Relaxed crystal structures

Ca3EuH8 (Cmmm), relaxed in r2SCAN:
{"group": "Cmmm", "cell": {"a": 7.739, "b": 10.946, "c": 3.867}, "sites": [["Ca", "2a", 0, 0, 0], ["Ca", "4f", 0.25, 0.25, 0.5], ["Eu", "2b", 0.5, 0, 0], ["H", "4j", 0, 0.1253, 0.5], ["H", "4j", 0, 0.3721, 0.5], ["H", "8p", 0.2478, 0.1264, 0]]}

KCaH3 (Pm-3m), relaxed in r2SCAN:
{"group": "Pm-3m", "cell": {"a": 4.454}, "sites": [["K", "1a", 0, 0, 0], ["Ca", "1b", 0.5, 0.5, 0.5], ["H", "3c", 0, 0.5, 0.5]]}

K2MgFeH6 (P-3m1), no spin, relaxed in r2SCAN:
{"group": "P-3m1", "cell": {"a": 5.758, "c": 4.765}, "sites": [["K", "2d", "1/3", "2/3", 0.808], ["Fe", "1a", 0, 0, 0], ["Mg", "1b", 0, 0, 0.5], ["H", "6i", 0.1347, -0.1347, 0.1938]]}

K2CoH7 (Imm2), no spin, relaxed in r2SCAN:
{"group": "Imm2", "cell": {"a": 8.566, "b": 5.58, "c": 5.48}, "sites": [["K", "4c", 0.2558, 0, 0.51], ["Co", "2a", 0, 0, 0.0127], ["H", "4c", 0.1793, 0, 0.0084], ["H", "2a", 0, 0, 0.2758], ["H", "4d", 0, 0.2327, 0.1419], ["H", "4d", 0, 0.1739, 0.8037]]}

K2CoH7 (P3m1), no spin, relaxed in r2SCAN:
{"group": "P3m1", "cell": {"a": 5.375, "c": 4.718}, "sites": [["K", "1b", "1/3", "2/3", 0.674], ["K", "1c", "2/3", "1/3", 0.2332], ["Co", "1a", 0, 0, -0.0173], ["H", "1a", 0, 0, 0.2877], ["H", "3d", 0.1457, -0.1457, 0.121], ["H", "3d", -0.1308, 0.1308, 0.7896]]}

K2CoH7 (P3m1), relaxed in r2SCAN:
{"group": "P3m1", "cell": {"a": 5.375, "c": 4.718}, "sites": [["K", "1b", "1/3", "2/3", 0.674], ["K", "1c", "2/3", "1/3", 0.2331], ["Co", "1a", 0, 0, -0.0174], ["H", "1a", 0, 0, 0.2876], ["H", "3d", 0.1457, -0.1457, 0.1209], ["H", "3d", -0.1308, 0.1308, 0.7895]]}

K2CoH7 (Cm), no spin, relaxed in r2SCAN:
{"group": "Cm", "cell": {"a": 9.572, "b": 5.365, "c": 4.663, "beta": 97.5}, "sites": [["K", "2a", 0, 0, 0], ["K", "2a", 0.3054, 0, 0.4592], ["Co", "2a", 0.6479, 0, 0.7041], ["H", "2a", 0.5435, 0, 0.913], ["H", "2a", 0.6948, 0, 0.4031], ["H", "2a", 0.7762, 0, 0.5327], ["H", "4b", 0.06, 0.2898, 0.5476], ["H", "4b", 0.2283, 0.2983, 0.8934]]}

K2NiH6 (P-3m1), relaxed in r2SCAN:
{"group": "P-3m1", "cell": {"a": 5.349, "c": 4.83}, "sites": [["K", "2d", "1/3", "2/3", 0.7301], ["Ni", "1a", 0, 0, 0], ["H", "6i", 0.132, -0.132, 0.1795]]}

K2FeBeH6 (P-3m1), no spin, relaxed in r2SCAN:
{"group": "P-3m1", "cell": {"a": 5.587, "c": 4.154}, "sites": [["K", "2d", "1/3", "2/3", 0.7397], ["Fe", "1a", 0, 0, 0], ["Be", "1b", 0, 0, 0.5], ["H", "6i", 0.1317, -0.1317, 0.231]]}

K2MnBH6 (P-3m1), relaxed in r2SCAN:
{"group": "P-3m1", "cell": {"a": 5.639, "c": 3.91}, "sites": [["K", "2d", "1/3", "2/3", 0.7233], ["Mn", "1a", 0, 0, 0], ["B", "1b", 0, 0, 0.5], ["H", "6i", 0.13, -0.13, 0.2542]]}

K2VH7 (P3m1), no spin, relaxed in r2SCAN:
{"group": "P3m1", "cell": {"a": 5.495, "c": 5.728}, "sites": [["K", "1b", "1/3", "2/3", 0.67], ["K", "1c", "2/3", "1/3", 0.1326], ["V", "1a", 0, 0, 0.0257], ["H", "1a", 0, 0, 0.325], ["H", "3d", 0.1756, -0.1756, 0.0514], ["H", "3d", -0.1183, 0.1183, 0.8094]]}

K2LiCoH6 (Fm-3m), relaxed in HSE06:
{"group": "Fm-3m", "cell": {"a": 7.648}, "sites": [["K", "8c", 0.25, 0.25, 0.25], ["Li", "4b", 0.5, 0.5, 0.5], ["Co", "4a", 0, 0, 0], ["H", "24e", 0.2075, 0, 0]]}
